Relaxed crystal structures

GaS (R3m), relaxed in r2SCAN+D4:
{"group": "R3m", "cell": {"a": 3.581, "c": 23.329}, "sites": [["Ga", "3a", 0, 0, 0], ["Ga", "3a", 0, 0, 0.1044], ["S", "3a", 0, 0, 0.2876], ["S", "3a", 0, 0, 0.4835]]}

GaSe (R3m), relaxed in r2SCAN+D4:
{"group": "R3m", "cell": {"a": 3.757, "c": 24.191}, "sites": [["Ga", "3a", 0, 0, 0], ["Ga", "3a", 0, 0, 0.1005], ["Se", "3a", 0, 0, 0.2857], ["Se", "3a", 0, 0, 0.4815]]}

AlTe (R3m), relaxed in r2SCAN+D4:
{"group": "R3m", "cell": {"a": 4.084, "c": 26.237}, "sites": [["Al", "3a", 0, 0, 0], ["Al", "3a", 0, 0, 0.0975], ["Te", "3a", 0, 0, 0.2853], ["Te", "3a", 0, 0, 0.479]]}

AlSe (R3m), relaxed in r2SCAN+D4:
{"group": "R3m", "cell": {"a": 3.746, "c": 24.821}, "sites": [["Al", "3a", 0, 0, 0], ["Al", "3a", 0, 0, 0.1037], ["Se", "3a", 0, 0, 0.2874], ["Se", "3a", 0, 0, 0.483]]}

GaTe (R3m), relaxed in r2SCAN+D4:
{"group": "R3m", "cell": {"a": 4.075, "c": 25.535}, "sites": [["Ga", "3a", 0, 0, 0], ["Ga", "3a", 0, 0, 0.0951], ["Te", "3a", 0, 0, 0.2843], ["Te", "3a", 0, 0, 0.4775]]}
